Relaxed structures from a DFT study of one Sr atom on free-standing graphene with a six-atom hole (one ring) whose 6 rim atoms are replaced by N

They can include metastable forms and reference structures, such as a clean host or a free molecule. Learned potentials proposed many of the starting structures, and made any amorphous part.

A slab (C60N6Sr, net moment 0.1 μB), relaxed in r2SCAN+rVV10:
67
Lattice="14.7285 0 0 -7.3642 12.7552 0 0 0 14" pbc="T T F"
C 3.636 0.717 0.041
C 6.144 0.694 0.037
C 8.625 0.694 0.038
C 11.131 0.718 0.041
N 2.456 1.392 0.044
C 4.903 1.394 0.039
C 7.383 1.401 0.036
C 9.863 1.394 0.038
N 12.31 1.394 0.043
N 0.02 2.798 0.046
C 2.462 2.754 0.046
C 4.916 2.814 0.04
C 7.383 2.818 0.035
C 9.851 2.814 0.036
C 12.307 2.753 0.042
C -1.154 3.483 0.045
C 1.197 3.485 0.048
C 3.68 3.511 0.044
C 6.15 3.526 0.037
C 8.618 3.526 0.034
C 11.087 3.513 0.038
C -1.202 4.919 0.045
C 1.244 4.918 0.05
C 3.694 4.937 0.046
C 6.153 4.949 0.037
C 8.614 4.949 0.033
C 11.074 4.936 0.037
C -2.429 5.643 0.041
C 0.021 5.64 0.049
C 2.471 5.643 0.05
C 4.927 5.657 0.042
C 7.383 5.663 0.035
C 9.841 5.658 0.034
C -2.436 7.07 0.041
C 0.022 7.064 0.048
C 4.934 7.084 0.044
C 7.384 7.088 0.036
C 9.834 7.084 0.035
C -3.669 7.792 0.037
C -1.209 7.778 0.044
C 1.252 7.779 0.05
C 3.711 7.791 0.048
C 6.162 7.81 0.041
C 8.607 7.809 0.036
C -3.682 9.214 0.038
C -1.213 9.202 0.043
C 1.255 9.201 0.048
C 3.726 9.217 0.048
C 6.208 9.243 0.042
C 8.56 9.245 0.037
C -2.446 9.913 0.04
C 0.022 9.91 0.045
C 2.489 9.914 0.047
N 7.385 9.929 0.04
C -4.902 9.974 0.037
C 4.943 9.974 0.045
N -4.905 11.334 0.038
C -2.458 11.334 0.039
C 0.022 11.327 0.042
C 2.502 11.334 0.044
N 4.949 11.336 0.044
C -3.726 12.01 0.039
C -1.22 12.034 0.039
C 1.261 12.034 0.041
C 3.769 12.011 0.044
Sr -7.344 12.742 0.043
C 2.478 7.071 0.05

A slab (C60N6Sr, net moment 0.2 μB), relaxed in r2SCAN+rVV10:
67
Lattice="14.7285 0 0 -7.3642 12.7552 0 0 0 14" pbc="T T F"
Sr 14.727 0 0.018
C 3.614 0.731 0.02
C 6.123 0.708 0.023
C 8.603 0.708 0.023
C 11.109 0.732 0.02
N 2.434 1.406 0.02
C 4.881 1.408 0.024
C 7.361 1.415 0.025
C 9.842 1.408 0.023
N 12.288 1.408 0.019
N -0.002 2.812 0.02
C 2.44 2.768 0.021
C 4.894 2.828 0.026
C 7.361 2.832 0.028
C 9.829 2.828 0.025
C 12.285 2.767 0.02
C -1.176 3.497 0.019
C 1.175 3.498 0.019
C 3.658 3.525 0.024
C 6.128 3.54 0.028
C 8.596 3.54 0.028
C 11.065 3.527 0.022
C -1.224 4.933 0.017
C 1.222 4.932 0.017
C 11.052 4.95 0.021
C 3.673 4.951 0.023
C 6.132 4.963 0.027
C 8.592 4.963 0.026
C -2.451 5.657 0.017
C -0.001 5.654 0.015
C 2.449 5.657 0.019
C 4.905 5.671 0.024
C 7.362 5.677 0.026
C 9.819 5.672 0.023
C -2.458 7.084 0.015
C 0 7.078 0.013
C 2.457 7.085 0.016
C 4.912 7.098 0.021
C 7.362 7.102 0.023
C 9.812 7.098 0.02
C -3.691 7.806 0.016
C -1.231 7.793 0.013
C 1.23 7.793 0.014
C 3.689 7.805 0.017
C 6.14 7.824 0.021
C 8.585 7.823 0.02
C -3.704 9.229 0.014
C -1.234 9.216 0.012
C 1.234 9.215 0.013
C 3.704 9.231 0.016
C 6.187 9.257 0.018
C 8.538 9.259 0.017
C -2.468 9.928 0.013
C 0 9.924 0.013
C 2.467 9.928 0.014
N 7.363 9.943 0.017
C -4.924 9.988 0.016
C 4.921 9.988 0.017
N -4.927 11.347 0.017
C -2.48 11.348 0.016
C 0 11.341 0.016
C 2.48 11.347 0.016
N 4.928 11.35 0.017
C -3.748 12.024 0.017
C -1.242 12.048 0.018
C 1.239 12.048 0.018
C 3.747 12.025 0.017

A slab (C60N6Sr, net moment 0.5 μB), relaxed in r2SCAN+rVV10:
67
Lattice="14.7285 0 0 -7.3642 12.7552 0 0 0 14" pbc="T T F"
Sr -0.001 0 7.002
C 3.614 0.731 6.996
C 6.123 0.707 6.993
C 8.603 0.708 6.994
C 11.109 0.731 6.999
N 2.434 1.406 6.997
C 4.881 1.408 6.992
C 7.361 1.415 6.992
C 9.841 1.408 6.996
N 12.288 1.408 7.002
N -0.001 2.812 7.002
C 2.44 2.768 6.997
C 4.894 2.828 6.991
C 7.361 2.832 6.992
C 9.829 2.828 6.997
C 12.285 2.767 7.002
C -1.176 3.497 7.004
C 1.175 3.499 7
C 3.658 3.525 6.994
C 6.128 3.54 6.991
C 8.595 3.54 6.995
C 11.065 3.527 7.002
C -1.223 4.933 7.006
C 1.222 4.932 7.001
C 11.052 4.95 7.005
C 3.673 4.951 6.995
C 6.132 4.962 6.994
C 8.592 4.963 6.999
C -2.451 5.657 7.008
C -0.001 5.654 7.005
C 2.449 5.658 6.999
C 4.905 5.671 6.995
C 7.361 5.677 6.998
C 9.819 5.672 7.004
C -2.458 7.084 7.009
C 0 7.078 7.005
C 2.457 7.085 7.001
C 4.912 7.098 6.998
C 7.362 7.102 7.001
C 9.812 7.098 7.007
C -3.691 7.806 7.009
C -1.231 7.792 7.007
C 1.23 7.793 7.003
C 3.689 7.805 7
C 6.14 7.824 7
C 8.585 7.823 7.005
C -3.703 9.228 7.008
C -1.234 9.215 7.005
C 1.234 9.215 7.003
C 3.704 9.231 7.001
C 6.186 9.257 7.002
C 8.538 9.259 7.006
C -2.468 9.928 7.005
C 0 9.924 7.002
C 2.467 9.928 7.001
N 7.363 9.943 7.004
C -4.923 9.988 7.006
C 4.921 9.987 7.002
N -4.926 11.347 7.003
C -2.48 11.347 7
C 0 11.341 6.998
C 2.48 11.348 6.999
N 4.928 11.349 7.001
C -3.748 12.024 7
C -1.242 12.048 6.997
C 1.239 12.048 6.996
C 3.747 12.024 6.999

A slab (C60N6), relaxed in r2SCAN+rVV10:
66
Lattice="14.7285 0 0 -7.3642 12.7552 0 0 0 14" pbc="T T F"
C 3.637 0.73 0.022
C 6.15 0.693 0.017
C 8.62 0.693 0.031
N 2.481 1.407 0.035
C 4.906 1.398 0.016
C 7.385 1.397 0.017
C 9.863 1.397 0.035
C 2.473 2.747 0.046
C 4.916 2.813 0.02
C 7.385 2.822 0.01
C 9.853 2.813 0.024
C 3.686 3.512 0.039
C 6.156 3.529 0.014
C 8.614 3.529 0.011
C 11.084 3.512 0.034
C 6.158 4.946 0.019
C 8.611 4.946 0.009
C 11.073 4.941 0.03
C -2.432 5.647 0.048
C 4.924 5.659 0.04
C 7.385 5.657 0.012
C 9.845 5.659 0.015
C -2.44 7.069 0.047
C 4.932 7.08 0.05
C 7.385 7.088 0.017
C 9.837 7.08 0.015
C -3.668 7.787 0.028
C 6.164 7.805 0.035
C 8.605 7.805 0.013
C -3.679 9.216 0.027
C 6.22 9.237 0.042
C 8.549 9.237 0.019
C -2.448 9.915 0.036
N 7.384 9.901 0.032
C -4.892 9.981 0.017
N -4.884 11.321 0.014
C -2.458 11.33 0.028
C 0.021 11.331 0.048
C -3.727 11.998 0.019
C -1.215 12.035 0.03
C 1.256 12.035 0.049
C 11.132 0.73 0.054
N 12.289 1.406 0.064
C 12.297 2.747 0.054
N 0.021 2.827 0.061
C -1.144 3.49 0.062
C 1.185 3.49 0.062
C -1.2 4.923 0.064
C 1.241 4.923 0.073
C 3.697 4.941 0.051
C 0.02 5.64 0.074
C 2.473 5.647 0.071
C 0.02 7.071 0.074
C 2.481 7.069 0.077
C -1.206 7.782 0.061
C 1.247 7.782 0.077
C 3.708 7.787 0.07
C -1.208 9.199 0.054
C 1.249 9.199 0.073
C 3.719 9.216 0.071
C 0.02 9.906 0.061
C 2.489 9.915 0.073
C 4.932 9.981 0.059
C 2.499 11.33 0.064
N 4.924 11.321 0.059
C 3.768 11.998 0.061
